Relaxed structures: LaAuO

In LaAuO, one Au atom in 16 was replaced by Ni or Zn. All runs used one cell of 48 atoms, in which the atoms and the lattice relaxed.

LaAuO (P4/nmm), relaxed in r2SCAN+rVV10:
{"group": "P4/nmm", "origin": 2, "cell": {"a": 4.024, "c": 7.52}, "sites": [["Au", "2c", 0.25, 0.25, 0.4136], ["La", "2c", 0.25, 0.25, 0.8353], ["O", "2a", 0.25, 0.75, 0]]}

LaAuO (P4/nmm), relaxed in HSE06:
{"group": "P4/nmm", "origin": 2, "cell": {"a": 4.046, "c": 7.65}, "sites": [["Au", "2c", 0.25, 0.25, 0.4142], ["La", "2c", 0.25, 0.25, 0.8402], ["O", "2a", 0.25, 0.75, 0]]}

Ni substituting for Au in LaAuO (P4/nmm), 1 in 16, relaxed in r2SCAN:
{"group": "I4mm", "cell": {"a": 11.461, "c": 15.107}, "sites": [["Au", "2a", 0, 0, 0.0817], ["Au", "4b", 0, 0.5, 0.0825], ["Au", "8c", 0.2471, 0.2471, 0.5808], ["Au", "8d", 0, 0.2254, 0.6588], ["Au", "8d", 0, 0.2521, 0.1686], ["La", "2a", 0, 0, 0.292], ["La", "2a", 0, 0, 0.8023], ["La", "4b", 0, 0.5, 0.2907], ["La", "8c", 0.2494, 0.2494, 0.7924], ["La", "8d", 0, 0.2518, 0.9588], ["La", "8d", 0, 0.2531, 0.4537], ["Ni", "2a", 0, 0, 0.6319], ["O", "8c", 0.1248, 0.1248, 0.3753], ["O", "8c", 0.1274, 0.1274, 0.8788], ["O", "16e", 0.1238, 0.3751, 0.8721]]}

Ni substituting for Au in LaAuO (P4/nmm), 1 in 16, relaxed in PBEsol:
{"group": "I4mm", "cell": {"a": 11.266, "c": 15.054}, "sites": [["Au", "2a", 0, 0, 0.0849], ["Au", "4b", 0, 0.5, 0.0874], ["Au", "8c", 0.2483, 0.2483, 0.5844], ["Au", "8d", 0, 0.2294, 0.6556], ["Au", "8d", 0, 0.2516, 0.1651], ["La", "2a", 0, 0, 0.2909], ["La", "2a", 0, 0, 0.8005], ["La", "4b", 0, 0.5, 0.2906], ["La", "8c", 0.2495, 0.2495, 0.7916], ["La", "8d", 0, 0.2514, 0.9594], ["La", "8d", 0, 0.2528, 0.4544], ["Ni", "2a", 0, 0, 0.6316], ["O", "8c", 0.1249, 0.1249, 0.375], ["O", "8c", 0.1272, 0.1272, 0.8783], ["O", "16e", 0.1239, 0.3751, 0.8726]]}

Ni substituting for Au in LaAuO (P4/nmm), 1 in 16, relaxed in r2SCAN+rVV10:
{"group": "I4mm", "cell": {"a": 11.385, "c": 15.03}, "sites": [["Au", "2a", 0, 0, 0.0816], ["Au", "4b", 0, 0.5, 0.0828], ["Au", "8c", 0.2477, 0.2477, 0.5809], ["Au", "8d", 0, 0.2268, 0.6592], ["Au", "8d", 0, 0.2516, 0.1684], ["La", "2a", 0, 0, 0.2912], ["La", "2a", 0, 0, 0.8014], ["La", "4b", 0, 0.5, 0.2901], ["La", "8c", 0.2494, 0.2494, 0.7916], ["La", "8d", 0, 0.2519, 0.9594], ["La", "8d", 0, 0.2528, 0.4545], ["Ni", "2a", 0, 0, 0.63], ["O", "8c", 0.1248, 0.1248, 0.3753], ["O", "8c", 0.1273, 0.1273, 0.8787], ["O", "16e", 0.1239, 0.3751, 0.8722]]}

Zn substituting for Au in LaAuO (P4/nmm), 1 in 16, relaxed in r2SCAN:
{"group": "I4mm", "cell": {"a": 11.453, "c": 15.135}, "sites": [["Au", "2a", 0, 0, 0.0828], ["Au", "4b", 0, 0.5, 0.0816], ["Au", "8c", 0.2467, 0.2467, 0.5824], ["Au", "8d", 0, 0.2296, 0.6637], ["Au", "8d", 0, 0.2516, 0.1682], ["La", "2a", 0, 0, 0.2926], ["La", "2a", 0, 0, 0.8028], ["La", "4b", 0, 0.5, 0.2909], ["La", "8c", 0.2492, 0.2492, 0.7929], ["La", "8d", 0, 0.2521, 0.959], ["La", "8d", 0, 0.2525, 0.4541], ["O", "8c", 0.1252, 0.1252, 0.375], ["O", "8c", 0.1261, 0.1261, 0.8792], ["O", "16e", 0.1239, 0.3751, 0.873], ["Zn", "2a", 0, 0, 0.5952]]}

Zn substituting for Au in LaAuO (P4/nmm), 1 in 16, relaxed in PBEsol:
{"group": "I4mm", "cell": {"a": 11.264, "c": 15.057}, "sites": [["Au", "2a", 0, 0, 0.0862], ["Au", "4b", 0, 0.5, 0.085], ["Au", "8c", 0.2478, 0.2478, 0.5858], ["Au", "8d", 0, 0.2338, 0.6613], ["Au", "8d", 0, 0.2505, 0.1647], ["La", "2a", 0, 0, 0.2924], ["La", "2a", 0, 0, 0.8002], ["La", "4b", 0, 0.5, 0.2903], ["La", "8c", 0.2495, 0.2495, 0.7922], ["La", "8d", 0, 0.2517, 0.9592], ["La", "8d", 0, 0.2528, 0.4554], ["O", "8c", 0.1252, 0.1252, 0.3755], ["O", "8c", 0.1259, 0.1259, 0.8783], ["O", "16e", 0.124, 0.3751, 0.8732], ["Zn", "2a", 0, 0, 0.5954]]}

Zn substituting for Au in LaAuO (P4/nmm), 1 in 16, relaxed in r2SCAN+rVV10:
{"group": "I4mm", "cell": {"a": 11.379, "c": 15.055}, "sites": [["Au", "2a", 0, 0, 0.0828], ["Au", "4b", 0, 0.5, 0.082], ["Au", "8c", 0.2474, 0.2474, 0.5825], ["Au", "8d", 0, 0.2316, 0.6637], ["Au", "8d", 0, 0.251, 0.168], ["La", "2a", 0, 0, 0.292], ["La", "2a", 0, 0, 0.8016], ["La", "4b", 0, 0.5, 0.2902], ["La", "8c", 0.2493, 0.2493, 0.7922], ["La", "8d", 0, 0.252, 0.9595], ["La", "8d", 0, 0.2525, 0.455], ["O", "8c", 0.1252, 0.1252, 0.3751], ["O", "8c", 0.1261, 0.1261, 0.8789], ["O", "16e", 0.124, 0.3751, 0.8731], ["Zn", "2a", 0, 0, 0.5949]]}
